Relaxed structures from a DFT study of these cases:
- the reaction HfCl4 → HfCl3* + Cl* at a full inhibitor layer of butanethiol (bound by BuSH + OH* → C4H9S* + H2O; 3.3 per nm²), less one molecule per cell, on amorphous HfO2 with 6.7 OH per nm²
- the reaction [C4H9S]* + HfCl4 → Cl* + [C4H9S]HfCl3 at a full inhibitor layer of butanethiol (bound by BuSH + OH* → C4H9S* + H2O; 3.3 per nm²), less one molecule per cell, on amorphous HfO2 with 6.7 OH per nm²
- HfCl4 adsorbed on a full inhibitor layer of butanethiol (bound by BuSH + OH* → C4H9S* + H2O; 3.3 per nm²), less one molecule per cell, on amorphous HfO2 with 6.7 OH per nm²
- the reaction O-H* + HfCl4 → O-HfCl3* + HCl at a full inhibitor layer of butanethiol (bound by BuSH + OH* → C4H9S* + H2O; 3.3 per nm²), less one molecule per cell, on amorphous HfO2 with 6.7 OH per nm²
- the reaction [C4H9S]* + HfCl4 → Cl* + [C4H9S]HfCl3 at a full inhibitor layer of butanethiol (bound by BuSH + OH* → C4H9S* + H2O; 3.3 per nm²) on amorphous HfO2 with 6.7 OH per nm²
- the reaction HfCl4 → HfCl3* + Cl* at a full inhibitor layer of butanethiol (bound by BuSH + OH* → C4H9S* + H2O; 3.3 per nm²) on amorphous HfO2 with 6.7 OH per nm²
- HfCl4 adsorbed on a full inhibitor layer of butanethiol (bound by BuSH + OH* → C4H9S* + H2O; 3.3 per nm²) on amorphous HfO2 with 6.7 OH per nm²
- the reaction O-H* + HfCl4 → O-HfCl3* + HCl at a full inhibitor layer of butanethiol (bound by BuSH + OH* → C4H9S* + H2O; 3.3 per nm²) on amorphous HfO2 with 6.7 OH per nm²

They can include metastable forms and reference structures, such as a clean host or a free molecule. Learned potentials proposed many of the starting structures, and made any amorphous part.

A slab (C16H46Hf28O59S4), relaxed in r2SCAN+rVV10 with the first 49 atoms held:
153
Lattice="11.0452 0 0 -0.3012 10.8186 0 0 0 30" pbc="T T F"
H 3.936 6.808 6
O 4.147 7.473 6.655
H 0.503 1.544 7.021
H 2.618 3.776 7.005
O 1.034 0.885 7.479
O 1.971 3.436 7.627
H 6.892 8.544 7.691
O 1.544 9.102 7.87
O 9.528 8.735 8.066
Hf 3.057 7.979 8.209
H 4.377 10.627 8.22
O 2.018 6.307 8.3
O 4.565 9.685 8.312
O 6.901 8.257 8.61
Hf -0.088 9.996 8.559
O 10.165 4.413 8.75
Hf 2.333 1.742 8.914
O 4.261 1.958 8.916
Hf 1.026 4.792 8.981
H 6.879 6.044 8.958
O 9.872 0.572 9.287
O 6.962 5.309 9.578
O 7.571 2.533 9.751
Hf 8.725 8.243 9.782
O 1.72 0.124 9.932
Hf 5.617 9.168 10.042
O 1.548 3.061 10.13
Hf 8.717 4.309 10.109
O 3.958 7.954 10.117
Hf 5.618 2.347 10.356
O 9.403 6.454 10.389
O 10.53 9.066 10.431
O 5.564 0.263 10.567
Hf 8.797 1.012 10.78
O 7.66 9.826 10.836
O 0.983 5.385 10.872
O 5.046 4.194 10.951
O 6.887 7.56 10.973
O 9.74 2.813 11.216
Hf 6.206 5.764 11.69
O 1.466 8.172 11.661
Hf 0.733 10.249 11.7
Hf -0.152 6.857 11.828
Hf 0.517 3.438 11.92
O 7.726 4.499 11.956
O 4.279 2.079 12.061
O 6.846 1.814 12.203
Hf 3.387 7.977 12.179
O 5.192 9.052 12.168
O 9.965 0.189 12.264
O 1.004 1.499 12.362
O 4.175 6.149 12.356
O 10.28 5.031 12.604
O 2.801 10.184 12.588
Hf 5.132 0.317 12.68
Hf 7.378 8.719 12.734
Hf 4.021 3.963 12.802
O 9.396 8.115 12.799
O 2.036 4.136 13.188
O 6.812 6.875 13.395
O 6.661 10.45 13.546
Hf 7.377 3.181 13.598
O 5.773 4.39 13.615
O 0.424 9.894 13.712
O 0.401 6.844 13.906
Hf 10.775 1.071 13.997
O 8.833 1.789 14.295
O -0.031 3.14 14.261
O 3.038 8.066 14.268
O 3.78 2.77 14.532
O 4.418 0.157 14.638
Hf 10.281 5.126 14.585
Hf 10.136 8.612 14.744
Hf 2.226 10.082 14.74
O 8.281 4.744 14.799
O 7.897 8.708 14.916
O 6.453 1.92 15.041
O 1.573 1.162 15.061
Hf 1.926 3.32 15.145
Hf 7.876 0.248 15.167
H 4.899 7.575 15.219
Hf 7.509 6.663 15.257
O 3.295 5.213 15.43
Hf 1.888 6.82 15.415
O 9.573 10.534 15.354
O 9.519 6.831 15.594
O 5.49 7.121 15.848
O 0.912 8.592 15.831
O 0.815 5.023 15.855
Hf 4.616 1.705 15.992
H 6.283 3.572 16.745
O 5.321 3.608 16.792
Hf 4.547 5.556 16.912
O 2.85 2.682 16.954
H 8.122 3.849 17.031
O 3.013 7.063 17.175
S 3.107 10.394 17.206
S 6.734 0.572 17.429
H 3.118 7.95 17.559
H 1.372 0.74 17.682
H 10.317 2.885 17.729
H 2.964 3.274 17.723
S 7.085 5.92 17.702
H 9.933 5.331 17.949
C 8.01 4.368 17.989
H 5.796 9.141 18.01
H 0.944 9.818 17.974
C 1.567 10.7 18.139
H 8.22 9.108 18.453
C 9.38 4.626 18.58
C 6.25 9.965 18.563
C 10.178 3.336 18.723
H 7.412 3.742 18.654
H 1.019 4.38 18.817
H 5.211 3.103 19.156
S 3.731 5.025 19.213
C 7.556 9.542 19.211
H 9.602 2.607 19.306
H 5.526 10.289 19.314
H 1.114 2.72 19.389
C 0.48 3.607 19.366
C 2.109 0.111 19.62
H 9.27 5.106 19.558
H 8.075 10.417 19.616
H 2.63 1.065 19.763
H 0.074 0.762 19.894
H 6.696 7.705 19.927
C 4.771 3.708 19.953
H 2.469 10.152 20.018
H 9.204 7.503 20.111
H 6.471 4.972 20.324
C 7.307 8.523 20.321
H 0.063 9.917 20.346
C 0.793 0.104 20.394
H 0.362 3.963 20.393
H 4.094 3.063 20.52
H 7.145 2.541 20.584
C 5.859 4.246 20.871
C 8.598 7.962 20.897
H 6.717 8.996 21.114
C 6.744 3.129 21.419
H 9.198 8.747 21.363
H 8.533 4.323 21.69
H 5.401 4.8 21.696
H 8.399 7.201 21.655
C 0.96 0.534 21.844
H 1.332 1.56 21.904
H 6.131 2.436 22.006
C 7.891 3.656 22.271
H 0.015 0.491 22.388
H 1.373 10.71 22.365
H 8.515 2.847 22.655
H 7.515 4.224 23.125

A slab (C12ClH37Hf28O59S3), relaxed in r2SCAN+rVV10 with the first 49 atoms held:
140
Lattice="11.0452 0 0 -0.3012 10.8186 0 0 0 30" pbc="T T F"
H 3.936 6.808 6
O 4.147 7.473 6.655
H 0.503 1.544 7.021
H 2.618 3.776 7.005
O 1.034 0.885 7.479
O 1.971 3.436 7.627
H 6.892 8.544 7.691
O 1.544 9.102 7.87
O 9.528 8.735 8.066
Hf 3.057 7.979 8.209
H 4.377 10.627 8.22
O 2.018 6.307 8.3
O 4.565 9.685 8.312
O 6.901 8.257 8.61
Hf -0.088 9.996 8.559
O 10.165 4.413 8.75
Hf 2.333 1.742 8.914
O 4.261 1.958 8.916
Hf 1.026 4.792 8.981
H 6.879 6.044 8.958
O 9.872 0.572 9.287
O 6.962 5.309 9.578
O 7.571 2.533 9.751
Hf 8.725 8.243 9.782
O 1.72 0.124 9.932
Hf 5.617 9.168 10.042
O 1.548 3.061 10.13
Hf 8.717 4.309 10.109
O 3.958 7.954 10.117
Hf 5.618 2.347 10.356
O 9.403 6.454 10.389
O 10.53 9.066 10.431
O 5.564 0.263 10.567
Hf 8.797 1.012 10.78
O 7.66 9.826 10.836
O 0.983 5.385 10.872
O 5.046 4.194 10.951
O 6.887 7.56 10.973
O 9.74 2.813 11.216
Hf 6.206 5.764 11.69
O 1.466 8.172 11.661
Hf 0.733 10.249 11.7
Hf -0.152 6.857 11.828
Hf 0.517 3.438 11.92
O 7.726 4.499 11.956
O 4.279 2.079 12.061
O 6.846 1.814 12.203
Hf 3.387 7.977 12.179
O 5.192 9.052 12.168
O 9.971 0.191 12.258
O 1.008 1.503 12.362
O 4.176 6.151 12.36
O 10.28 5.032 12.607
O 2.802 10.183 12.588
Hf 5.138 0.318 12.682
Hf 7.377 8.713 12.736
Hf 4.02 3.961 12.798
O 9.395 8.116 12.797
O 2.035 4.141 13.191
O 6.815 6.87 13.396
O 6.666 10.446 13.539
Hf 7.376 3.183 13.6
O 5.771 4.392 13.606
O 0.425 9.895 13.712
O 0.395 6.849 13.907
Hf 10.778 1.072 13.996
O 8.838 1.79 14.286
O -0.028 3.142 14.265
O 3.036 8.062 14.266
O 3.781 2.78 14.534
O 4.418 0.165 14.634
Hf 10.277 5.126 14.59
Hf 10.132 8.609 14.743
Hf 2.227 10.092 14.74
O 8.276 4.739 14.819
O 7.893 8.702 14.916
O 6.452 1.908 15.014
O 1.573 1.164 15.063
Hf 1.928 3.325 15.148
Hf 7.882 0.249 15.159
H 4.866 7.498 15.153
Hf 7.5 6.654 15.264
O 9.574 10.532 15.349
Hf 1.88 6.834 15.419
O 3.287 5.212 15.459
O 9.515 6.829 15.598
O 5.457 7.07 15.801
O 0.907 8.598 15.835
O 0.813 5.03 15.855
Hf 4.637 1.717 15.987
O 5.335 3.635 16.757
O 2.863 2.684 16.946
H 6.287 3.583 16.893
Hf 4.516 5.566 16.937
H 8.062 3.914 17.232
O 3.02 7.105 17.164
S 3.127 10.4 17.199
S 6.755 0.613 17.416
H 3.124 8.006 17.518
H 1.373 0.721 17.654
S 7.03 6.032 17.738
H 10.274 3.072 17.807
H 2.971 3.167 17.779
H 9.865 5.523 17.966
C 7.974 4.517 18.144
H 5.914 9.175 18.073
H 1.005 9.824 18.084
C 1.608 10.733 18.159
H 8.352 9.293 18.472
C 6.336 10.036 18.595
H 1.051 4.597 18.667
C 9.368 4.83 18.654
C 10.205 3.562 18.79
H 7.392 3.957 18.88
Cl 3.849 4.903 19.18
C 7.673 9.699 19.234
C 0.552 3.871 19.312
H 5.61 10.353 19.346
H 9.693 2.849 19.446
H 1.177 2.977 19.358
C 2.192 0.264 19.608
H 9.299 5.341 19.62
H 8.144 10.613 19.613
H 2.715 1.227 19.661
H 0.181 0.971 19.909
H 6.992 7.803 19.984
H 2.566 10.339 20.047
H 9.516 7.884 20.212
H 0.514 4.3 20.316
C 0.9 0.317 20.416
C 7.509 8.688 20.366
H 0.149 10.137 20.417
C 8.842 8.28 20.977
H 6.862 9.119 21.139
H 9.339 9.134 21.446
H 8.713 7.511 21.741
C 1.114 0.794 21.846
H 1.517 1.81 21.862
H 1.821 0.149 22.372
H 0.18 0.796 22.412

A molecule (C4Cl3H9HfS), relaxed in r2SCAN+rVV10:
18
C4Cl3H9HfS
C 2.488 0.628 1.174
C 1.21 0.098 0.54
C 0.107 1.146 0.513
C -1.197 0.675 -0.115
S -1.023 0.393 -1.938
H 2.872 1.488 0.621
H 2.314 0.949 2.204
H 3.268 -0.133 1.19
H 0.856 -0.78 1.089
H 1.413 -0.239 -0.48
H -0.123 1.459 1.539
H 0.452 2.04 -0.016
H -1.994 1.409 0
H -1.535 -0.24 0.396
Hf -2.038 -1.731 -1.719
Cl -2.228 -2.583 -3.85
Cl -0.716 -3.113 -0.406
Cl -4.125 -1.466 -0.743

A slab (C12Cl4H38Hf29O60S3), relaxed in r2SCAN+rVV10 with the first 49 atoms held:
146
Lattice="11.0452 0 0 -0.3012 10.8186 0 0 0 30" pbc="T T F"
H 3.936 6.808 6
O 4.147 7.473 6.655
H 0.503 1.544 7.021
H 2.618 3.776 7.005
O 1.034 0.885 7.479
O 1.971 3.436 7.627
H 6.892 8.544 7.691
O 1.544 9.102 7.87
O 9.528 8.735 8.066
Hf 3.057 7.979 8.209
H 4.377 10.627 8.22
O 2.018 6.307 8.3
O 4.565 9.685 8.312
O 6.901 8.257 8.61
Hf -0.088 9.996 8.559
O 10.165 4.413 8.75
Hf 2.333 1.742 8.914
O 4.261 1.958 8.916
Hf 1.026 4.792 8.981
H 6.879 6.044 8.958
O 9.872 0.572 9.287
O 6.962 5.309 9.578
O 7.571 2.533 9.751
Hf 8.725 8.243 9.782
O 1.72 0.124 9.932
Hf 5.617 9.168 10.042
O 1.548 3.061 10.13
Hf 8.717 4.309 10.109
O 3.958 7.954 10.117
Hf 5.618 2.347 10.356
O 9.403 6.454 10.389
O 10.53 9.066 10.431
O 5.564 0.263 10.567
Hf 8.797 1.012 10.78
O 7.66 9.826 10.836
O 0.983 5.385 10.872
O 5.046 4.194 10.951
O 6.887 7.56 10.973
O 9.74 2.813 11.216
Hf 6.206 5.764 11.69
O 1.466 8.172 11.661
Hf 0.733 10.249 11.7
Hf -0.152 6.857 11.828
Hf 0.517 3.438 11.92
O 7.726 4.499 11.956
O 4.279 2.079 12.061
O 6.846 1.814 12.203
Hf 3.387 7.977 12.179
O 5.192 9.052 12.168
O 9.973 0.191 12.256
O 1.014 1.502 12.362
O 4.174 6.148 12.364
O 10.278 5.03 12.602
O 2.805 10.181 12.596
Hf 5.14 0.316 12.682
Hf 7.373 8.713 12.742
Hf 4.031 3.959 12.8
O 9.393 8.119 12.792
O 2.047 4.146 13.2
O 6.81 6.873 13.396
Hf 7.384 3.185 13.597
O 5.778 4.389 13.597
O 6.657 10.452 13.551
O 0.424 9.902 13.71
O 0.386 6.844 13.903
Hf 10.772 1.068 13.992
O -0.027 3.14 14.233
O 8.835 1.784 14.292
O 3.035 8.057 14.261
O 4.413 0.192 14.64
O 3.799 2.818 14.577
Hf 10.263 5.127 14.585
Hf 10.126 8.602 14.738
Hf 2.23 10.079 14.735
O 8.265 4.745 14.798
O 7.89 8.701 14.912
O 6.46 1.94 15.038
O 1.555 1.168 15.077
Hf 1.916 3.321 15.129
H 4.853 7.387 15.088
Hf 7.886 0.239 15.173
Hf 7.485 6.642 15.275
Hf 1.881 6.815 15.407
O 9.575 10.527 15.354
O 3.289 5.217 15.561
O 9.507 6.826 15.594
O 0.805 5.013 15.835
O 5.428 7.008 15.777
O 0.906 8.595 15.806
Hf 4.677 1.724 16.002
O 5.294 3.667 16.898
H 6.258 3.7 16.866
O 2.827 2.611 16.99
Hf 4.455 5.639 17.095
H 8.415 3.639 17.208
O 2.928 7.124 17.176
S 3.147 10.357 17.199
S 6.771 0.598 17.425
H 10.103 1.767 17.393
H 2.299 1.917 17.405
H 1.151 0.175 17.476
H 9.631 4.852 17.607
H 3.021 7.992 17.599
H 0.3 2.989 17.758
S 6.97 6.217 17.765
C 8.884 4.176 18.043
H 3.034 3.71 18.09
H 1.066 8.554 18.125
H 5.733 9.226 18.092
C 10.581 2.337 18.197
C 1.608 10.624 18.173
O 3.295 4.575 18.529
C 6.313 10.003 18.59
H 10.102 9.994 18.572
C 7.848 4.989 18.79
H 7.323 9.623 18.755
H 2.121 0.576 18.918
H 0.037 1.633 18.859
C 1.089 9.364 18.854
C 9.569 3.174 18.957
H 10.046 7.533 18.995
H 7.085 4.343 19.234
H 8.815 2.522 19.407
C 10.711 9.557 19.376
H 8.309 5.553 19.603
H 1.76 9.065 19.666
H 4.611 10.715 19.674
H 10.068 3.699 19.779
Cl 4.434 6.863 19.751
C 10.084 8.244 19.828
C 5.644 10.424 19.89
H 6.625 1.641 20.06
H 8.711 0.253 20.166
H 9.064 8.391 20.189
H 10.705 10.282 20.197
Hf 3.312 4.785 20.544
H 5.589 9.527 20.517
Cl 2.256 2.646 20.605
H 10.663 7.785 20.63
C 6.644 0.723 20.658
C 8.078 0.389 21.046
H 6.059 0.941 21.554
H 8.523 1.184 21.646
H 7.821 10.285 21.631
Cl 1.647 5.955 21.685
Cl 5.204 4.155 21.759

A slab (C12Cl4H38Hf29O60S3), relaxed in r2SCAN+rVV10 with the first 49 atoms held:
146
Lattice="11.0452 0 0 -0.3012 10.8186 0 0 0 30" pbc="T T F"
H 3.936 6.808 6
O 4.147 7.473 6.655
H 0.503 1.544 7.021
H 2.618 3.776 7.005
O 1.034 0.885 7.479
O 1.971 3.436 7.627
H 6.892 8.544 7.691
O 1.544 9.102 7.87
O 9.528 8.735 8.066
Hf 3.057 7.979 8.209
H 4.377 10.627 8.22
O 2.018 6.307 8.3
O 4.565 9.685 8.312
O 6.901 8.257 8.61
Hf -0.088 9.996 8.559
O 10.165 4.413 8.75
Hf 2.333 1.742 8.914
O 4.261 1.958 8.916
Hf 1.026 4.792 8.981
H 6.879 6.044 8.958
O 9.872 0.572 9.287
O 6.962 5.309 9.578
O 7.571 2.533 9.751
Hf 8.725 8.243 9.782
O 1.72 0.124 9.932
Hf 5.617 9.168 10.042
O 1.548 3.061 10.13
Hf 8.717 4.309 10.109
O 3.958 7.954 10.117
Hf 5.618 2.347 10.356
O 9.403 6.454 10.389
O 10.53 9.066 10.431
O 5.564 0.263 10.567
Hf 8.797 1.012 10.78
O 7.66 9.826 10.836
O 0.983 5.385 10.872
O 5.046 4.194 10.951
O 6.887 7.56 10.973
O 9.74 2.813 11.216
Hf 6.206 5.764 11.69
O 1.466 8.172 11.661
Hf 0.733 10.249 11.7
Hf -0.152 6.857 11.828
Hf 0.517 3.438 11.92
O 7.726 4.499 11.956
O 4.279 2.079 12.061
O 6.846 1.814 12.203
Hf 3.387 7.977 12.179
O 5.192 9.052 12.168
O 9.975 0.191 12.256
O 1.016 1.503 12.365
O 4.171 6.147 12.357
O 10.278 5.031 12.6
O 2.801 10.181 12.591
Hf 5.134 0.314 12.68
Hf 7.37 8.712 12.742
Hf 4.028 3.96 12.802
O 9.392 8.118 12.794
O 2.045 4.15 13.198
O 6.8 6.872 13.406
O 6.655 10.449 13.543
Hf 7.383 3.184 13.594
O 5.776 4.389 13.605
O 0.426 9.903 13.711
O 0.39 6.846 13.903
Hf 10.772 1.071 13.992
O -0.026 3.143 14.234
O 8.839 1.794 14.286
O 3.042 8.07 14.271
O 4.411 0.168 14.637
O 3.782 2.792 14.559
Hf 10.271 5.129 14.581
Hf 10.129 8.607 14.738
Hf 2.224 10.073 14.743
O 8.276 4.744 14.792
O 7.892 8.706 14.917
O 6.456 1.934 15.033
O 1.545 1.172 15.092
Hf 1.917 3.316 15.129
Hf 7.889 0.245 15.16
Hf 7.49 6.65 15.279
H 4.9 7.585 15.274
O 9.579 10.531 15.349
Hf 1.888 6.812 15.402
O 3.319 5.234 15.521
O 9.509 6.829 15.591
O 0.814 5.01 15.834
O 0.911 8.595 15.812
O 5.478 7.111 15.898
Hf 4.659 1.706 15.993
H 6.216 3.652 16.713
O 5.259 3.628 16.815
O 2.831 2.654 17
H 8.056 3.714 16.997
Hf 4.494 5.623 17.054
O 2.891 7.049 17.197
S 3.147 10.399 17.206
S 6.798 0.53 17.402
H 2.293 1.974 17.425
H 1.198 0.341 17.642
H 10.255 2.709 17.625
S 7.107 5.83 17.703
H 2.922 7.851 17.734
H 9.939 5.142 17.91
C 7.978 4.242 17.955
H 7.287 9.151 17.959
H 3.217 3.712 18.224
H 0.932 8.725 18.172
H 5.541 9.311 18.208
C 1.685 10.724 18.269
C 6.505 9.789 18.378
C 9.363 4.445 18.531
C 10.1 3.117 18.636
H 7.368 3.647 18.637
O 3.517 4.572 18.627
H 1.007 4.013 18.843
C 1.154 9.468 18.942
H 2.298 0.631 19.026
H 10.199 10.242 19.083
H 9.471 2.387 19.158
H 0.93 2.335 19.411
C 0.382 3.275 19.353
H 9.277 4.905 19.52
H 10.03 7.786 19.493
Cl 4.63 7.003 19.562
H 1.922 9.049 19.602
C -0.119 9.745 19.738
C 6.742 10.043 19.856
H 5.86 1.012 20.024
H 7.71 10.539 19.995
C 10.321 8.465 20.3
H 6.817 9.062 20.341
H 0.236 3.621 20.378
H 4.681 10.354 20.367
C 5.944 0.04 20.52
H 0.098 10.449 20.549
Hf 4.017 4.787 20.585
Cl 3.389 2.517 20.863
H -0.006 7.938 20.933
H 9.434 8.67 20.9
Cl 6.227 4.479 21.286
C 6.196 0.249 22.006
Cl 2.531 5.756 22.089
H 7.142 0.771 22.17
H 5.405 0.847 22.46
H 5.945 10.113 22.535

A slab (C12Cl4H38Hf29O60S3), relaxed in r2SCAN+rVV10 with the first 49 atoms held:
146
Lattice="11.0452 0 0 -0.3012 10.8186 0 0 0 30" pbc="T T F"
H 3.936 6.808 6
O 4.147 7.473 6.655
H 0.503 1.544 7.021
H 2.618 3.776 7.005
O 1.034 0.885 7.479
O 1.971 3.436 7.627
H 6.892 8.544 7.691
O 1.544 9.102 7.87
O 9.528 8.735 8.066
Hf 3.057 7.979 8.209
H 4.377 10.627 8.22
O 2.018 6.307 8.3
O 4.565 9.685 8.312
O 6.901 8.257 8.61
Hf -0.088 9.996 8.559
O 10.165 4.413 8.75
Hf 2.333 1.742 8.914
O 4.261 1.958 8.916
Hf 1.026 4.792 8.981
H 6.879 6.044 8.958
O 9.872 0.572 9.287
O 6.962 5.309 9.578
O 7.571 2.533 9.751
Hf 8.725 8.243 9.782
O 1.72 0.124 9.932
Hf 5.617 9.168 10.042
O 1.548 3.061 10.13
Hf 8.717 4.309 10.109
O 3.958 7.954 10.117
Hf 5.618 2.347 10.356
O 9.403 6.454 10.389
O 10.53 9.066 10.431
O 5.564 0.263 10.567
Hf 8.797 1.012 10.78
O 7.66 9.826 10.836
O 0.983 5.385 10.872
O 5.046 4.194 10.951
O 6.887 7.56 10.973
O 9.74 2.813 11.216
Hf 6.206 5.764 11.69
O 1.466 8.172 11.661
Hf 0.733 10.249 11.7
Hf -0.152 6.857 11.828
Hf 0.517 3.438 11.92
O 7.726 4.499 11.956
O 4.279 2.079 12.061
O 6.846 1.814 12.203
Hf 3.387 7.977 12.179
O 5.192 9.052 12.168
O 9.973 0.191 12.257
O 1.014 1.503 12.364
O 4.172 6.146 12.358
O 10.277 5.03 12.6
O 2.802 10.182 12.592
Hf 5.138 0.316 12.681
Hf 7.371 8.71 12.743
Hf 4.031 3.96 12.801
O 9.39 8.118 12.794
O 2.047 4.15 13.195
O 6.802 6.87 13.405
O 6.658 10.449 13.544
Hf 7.381 3.183 13.6
O 5.777 4.389 13.605
O 0.424 9.901 13.709
O 0.388 6.847 13.9
Hf 10.771 1.069 13.991
O -0.027 3.141 14.23
O 8.836 1.788 14.292
O 3.042 8.067 14.265
O 4.411 0.174 14.638
O 3.79 2.805 14.568
Hf 10.268 5.129 14.581
Hf 10.128 8.604 14.738
Hf 2.226 10.074 14.737
O 8.275 4.736 14.807
O 7.891 8.703 14.917
O 6.45 1.93 15.032
O 1.55 1.167 15.079
Hf 1.914 3.318 15.121
Hf 7.888 0.238 15.164
H 4.887 7.544 15.238
Hf 7.49 6.644 15.28
Hf 1.888 6.814 15.401
O 9.578 10.528 15.352
O 3.314 5.226 15.535
O 9.509 6.826 15.59
O 0.814 5.013 15.828
O 0.909 8.595 15.809
O 5.465 7.086 15.874
Hf 4.66 1.71 15.996
O 5.258 3.629 16.878
H 6.222 3.641 16.879
O 2.803 2.629 16.988
Hf 4.481 5.627 17.069
O 2.919 7.102 17.169
S 3.137 10.381 17.213
H 8.227 3.844 17.29
S 6.777 0.573 17.402
H 2.263 1.941 17.397
H 1.142 0.23 17.491
H 0.041 3.113 17.594
H 2.988 7.949 17.633
S 7.088 5.932 17.722
H 9.653 2.111 17.905
H 3.039 3.726 18.088
H 5.698 9.234 18.108
C 8.039 4.44 18.189
H 9.983 5.363 18.169
H 0.948 8.657 18.208
C 1.609 10.694 18.187
C 10.506 2.608 18.377
O 3.315 4.591 18.523
H 7.405 9.491 18.522
C 6.409 9.943 18.53
H 0.085 1.831 18.819
H 2.141 0.665 18.909
H 7.406 3.862 18.869
C 9.34 4.825 18.878
C 1.093 9.468 18.925
H 10.106 10.167 18.87
C 10.078 3.612 19.439
H 10.011 7.752 19.488
Cl 4.553 6.906 19.608
C -0.24 9.76 19.613
H 9.111 5.52 19.69
H 1.833 9.135 19.662
C 6.01 10.354 19.937
H 5.005 10.792 19.915
H -0.085 3.964 19.981
H 7.297 1.444 20.063
H 9.443 3.113 20.179
C 10.206 8.513 20.249
H -0.103 10.543 20.368
Hf 3.58 4.774 20.511
H 5.934 9.434 20.528
H 8.297 0.089 20.551
C 7.281 0.497 20.614
Cl 2.6 2.611 20.699
H 9.262 8.731 20.752
H -0.158 8.078 20.984
Cl 5.66 4.187 21.403
Cl 2.037 5.916 21.838
C 6.909 0.753 22.067
H 5.902 1.169 22.142
H 7.594 1.462 22.537
H 6.632 10.646 22.647

A slab (C12H38Hf28O60S3), relaxed in r2SCAN+rVV10 with the first 49 atoms held:
141
Lattice="11.0452 0 0 -0.3012 10.8186 0 0 0 30" pbc="T T F"
H 3.936 6.808 6
O 4.147 7.473 6.655
H 0.503 1.544 7.021
H 2.618 3.776 7.005
O 1.034 0.885 7.479
O 1.971 3.436 7.627
H 6.892 8.544 7.691
O 1.544 9.102 7.87
O 9.528 8.735 8.066
Hf 3.057 7.979 8.209
H 4.377 10.627 8.22
O 2.018 6.307 8.3
O 4.565 9.685 8.312
O 6.901 8.257 8.61
Hf -0.088 9.996 8.559
O 10.165 4.413 8.75
Hf 2.333 1.742 8.914
O 4.261 1.958 8.916
Hf 1.026 4.792 8.981
H 6.879 6.044 8.958
O 9.872 0.572 9.287
O 6.962 5.309 9.578
O 7.571 2.533 9.751
Hf 8.725 8.243 9.782
O 1.72 0.124 9.932
Hf 5.617 9.168 10.042
O 1.548 3.061 10.13
Hf 8.717 4.309 10.109
O 3.958 7.954 10.117
Hf 5.618 2.347 10.356
O 9.403 6.454 10.389
O 10.53 9.066 10.431
O 5.564 0.263 10.567
Hf 8.797 1.012 10.78
O 7.66 9.826 10.836
O 0.983 5.385 10.872
O 5.046 4.194 10.951
O 6.887 7.56 10.973
O 9.74 2.813 11.216
Hf 6.206 5.764 11.69
O 1.466 8.172 11.661
Hf 0.733 10.249 11.7
Hf -0.152 6.857 11.828
Hf 0.517 3.438 11.92
O 7.726 4.499 11.956
O 4.279 2.079 12.061
O 6.846 1.814 12.203
Hf 3.387 7.977 12.179
O 5.192 9.052 12.168
O 9.976 0.191 12.257
O 1.014 1.502 12.363
O 4.18 6.151 12.361
O 10.275 5.032 12.605
O 2.802 10.185 12.595
Hf 5.136 0.316 12.681
Hf 7.375 8.709 12.737
Hf 4.029 3.963 12.801
O 9.394 8.12 12.798
O 2.043 4.137 13.179
O 6.818 6.866 13.404
O 6.667 10.448 13.528
Hf 7.389 3.182 13.59
O 5.78 4.384 13.607
O 0.43 9.9 13.711
O 0.384 6.848 13.908
Hf 10.785 1.073 13.994
O -0.026 3.148 14.242
O 8.847 1.793 14.283
O 3.035 8.068 14.263
O 3.791 2.782 14.544
O 4.423 0.152 14.646
Hf 10.259 5.131 14.589
Hf 10.134 8.604 14.741
Hf 2.228 10.078 14.742
O 8.261 4.736 14.842
O 7.885 8.706 14.921
O 6.465 1.909 15.011
Hf 7.892 0.242 15.145
O 1.562 1.169 15.082
Hf 1.923 3.342 15.126
H 4.853 7.426 15.188
Hf 7.48 6.658 15.287
O 3.258 5.202 15.425
Hf 1.892 6.808 15.408
O 9.582 10.529 15.352
O 9.504 6.834 15.606
O 5.447 7.007 15.837
O 0.915 8.604 15.819
O 0.786 5.022 15.85
Hf 4.658 1.717 15.978
H 6.37 3.613 16.643
O 5.419 3.587 16.802
O 2.951 2.809 16.926
Hf 4.484 5.466 16.99
O 2.976 7.053 17.158
S 3.138 10.457 17.242
S 6.798 0.545 17.404
H 10.904 3.159 17.429
H 8.144 3.951 17.385
H 1.217 0.483 17.491
H 3.046 7.893 17.63
H 2.53 2.56 17.752
S 7.019 6.044 17.787
H 9.494 2.223 17.957
H 5.721 9.158 17.958
H 9.943 5.491 18.069
H 0.95 8.838 18.075
C 1.924 0.035 18.191
C 10.412 2.709 18.299
C 8.009 4.582 18.268
H 7.429 9.379 18.368
C 6.439 9.837 18.42
H 10.054 10.346 18.628
H 0.012 1.923 18.691
C 9.361 4.975 18.84
O 3.897 5.141 18.84
C 1.02 9.616 18.838
H 9.874 7.901 18.942
H 2.188 0.78 18.951
H 7.422 4.016 18.997
C 10.144 3.77 19.359
C 10.665 9.859 19.398
H 4.359 4.576 19.461
H 1.683 9.242 19.627
H 9.211 5.692 19.652
H 0.05 4.129 19.763
C 10.007 8.549 19.812
C 6.055 10.135 19.861
H 5.039 10.546 19.881
H 7.324 1.224 20.065
H 9.6 3.315 20.195
H 10.707 10.555 20.244
H 9.023 8.704 20.261
H 6.016 9.176 20.392
H 10.623 8.008 20.536
H 8.028 10.687 20.518
C 7.309 0.26 20.584
C 6.925 0.462 22.044
H 5.916 0.874 22.129
H 7.608 1.147 22.548
H 6.638 10.334 22.589
